Relaxed structures from a DFT study of the aqueous equilibrium [Si(OH)4] + C3H6O3 ⇌ [Si(C3H5O3)(OH)3] + H2O; ligand, in any protonation state: L-lactate

They can include metastable forms and fragments. Learned potentials proposed many of the starting structures.

A dissolved species (3 C, 8 H, 6 O and 1 Si atoms, singlet), relaxed in B3LYP-D4 in a continuum of water:
18
pbc="F F F"
Si -0.364 -1.641 -0.708
O 0.156 -0.144 -1.125
C 0.431 1.022 -0.376
C -0.836 1.832 -0.097
C 1.153 0.66 0.915
O 1.223 -0.479 1.343
O 1.681 1.71 1.527
H 1.129 1.634 -0.97
H -1.533 1.264 0.537
H -1.328 2.062 -1.053
H -0.585 2.777 0.406
O 0.859 -2.716 -0.545
O -1.175 -2.253 -1.988
O -1.409 -1.613 0.555
H -1.08 -1.275 1.402
H 2.108 1.435 2.362
H 1.518 -2.501 0.133
H -1.948 -1.772 -2.317

A dissolved species (3 C, 6 H, 5 O and 1 Si atoms, singlet), relaxed in B3LYP-D4 in a continuum of water:
15
pbc="F F F"
Si -0.216 1.392 0.713
O 0.484 -0.068 0.945
C 0.756 -0.776 -0.28
C 0.052 -2.124 -0.305
C 0.314 0.136 -1.431
O -0.209 1.292 -0.978
O 0.407 -0.123 -2.607
H 1.847 -0.907 -0.37
H 0.293 -2.652 -1.239
H -1.039 -1.994 -0.236
H 0.399 -2.732 0.542
O -1.708 1.592 1.296
O 0.71 2.596 1.246
H -2.416 0.965 1.077
H 0.326 3.402 1.626

A dissolved species (3 C, 8 H, 6 O and 1 Si atoms, singlet), relaxed in B3LYP-D4 in a continuum of water:
18
pbc="F F F"
Si -0.937 1.438 -0.756
O 0.065 0.791 0.361
C 0.864 -0.375 0.309
C 1.705 -0.462 1.579
C -0.012 -1.61 0.107
O -1.22 -1.578 -0.041
O 0.696 -2.734 0.083
H 1.531 -0.334 -0.571
H 2.31 0.451 1.667
H 2.378 -1.328 1.54
H 1.057 -0.549 2.464
O -0.905 3.066 -0.654
O -0.327 0.991 -2.204
O -2.49 0.978 -0.517
H -0.808 1.211 -3.016
H 0.106 -3.497 -0.071
H -2.574 0.031 -0.306
H -1.438 3.508 0.025

A dissolved species (3 C, 8 H, 6 O and 1 Si atoms, singlet), relaxed in B3LYP-D4 in a continuum of water:
18
pbc="F F F"
Si -0.147 -1.607 -0.752
O 0.311 -0.073 -1.068
C 0.404 1.102 -0.287
C -0.956 1.777 -0.101
C 1.089 0.812 1.044
O 1.37 -0.304 1.438
O 1.352 1.92 1.728
H 1.073 1.791 -0.828
H -1.403 1.949 -1.091
H -0.836 2.746 0.402
H -1.632 1.146 0.493
O 1.077 -2.602 -0.32
O -0.635 -2.285 -2.159
O -1.344 -1.527 0.364
H -1.698 -2.353 0.727
H 1.79 1.697 2.572
H 1.582 -2.291 0.449
H -1.398 -1.897 -2.613

A dissolved species with 12 outer waters (3 C, 32 H, 18 O and 1 Si atoms, singlet), relaxed in B3LYP-D4 in a continuum of water:
54
pbc="F F F"
Si 1.287 0.666 0.294
O 2.229 0.033 1.477
C 2.696 -1.299 1.624
C 3.78 -1.33 2.696
C 1.548 -2.258 1.95
O 0.385 -1.883 2.103
O 1.929 -3.504 2.029
H 3.118 -1.654 0.667
H 4.588 -0.644 2.406
H 4.196 -2.341 2.798
H 3.369 -1.01 3.666
O 1.446 2.281 0.276
O 1.77 0.052 -1.125
O -0.287 0.285 0.637
H 1.13 -0.136 -1.887
H 1.151 -4.165 2.166
H -0.316 -0.489 1.247
H 1.1 2.811 1.056
O -0.791 2.048 -3.798
H -1.718 1.933 -3.474
H -0.863 2.384 -4.704
O -2.062 -0.616 -1.327
H -2.559 0.155 -1.689
H -1.497 -0.247 -0.613
O -3.158 1.664 -2.453
H -3.069 2.415 -1.812
H -4.054 1.722 -2.817
O -2.491 3.626 -0.693
H -1.566 3.762 -1.041
H -2.913 4.499 -0.697
O -1.95 2.32 1.688
H -1.448 1.553 1.341
H -2.222 2.811 0.879
O 0.008 3.725 -1.707
H 0.562 3.205 -1.088
H -0.149 3.14 -2.482
O 0.378 3.582 2.32
H -0.54 3.227 2.18
H 0.311 4.538 2.172
O 0.102 -0.458 -3.054
H -0.124 0.415 -3.453
H -0.702 -0.67 -2.522
O 0.036 -5.23 2.319
H 0.094 -5.891 1.612
H -0.8 -4.719 2.143
O 4.432 -0.541 -1.68
H 3.489 -0.352 -1.477
H 4.672 -1.255 -1.071
O -1.954 -3.439 2.012
H -2.378 -3.288 1.132
H -1.211 -2.803 2.05
O -3.186 -2.935 -0.415
H -2.984 -3.606 -1.084
H -2.816 -2.092 -0.778
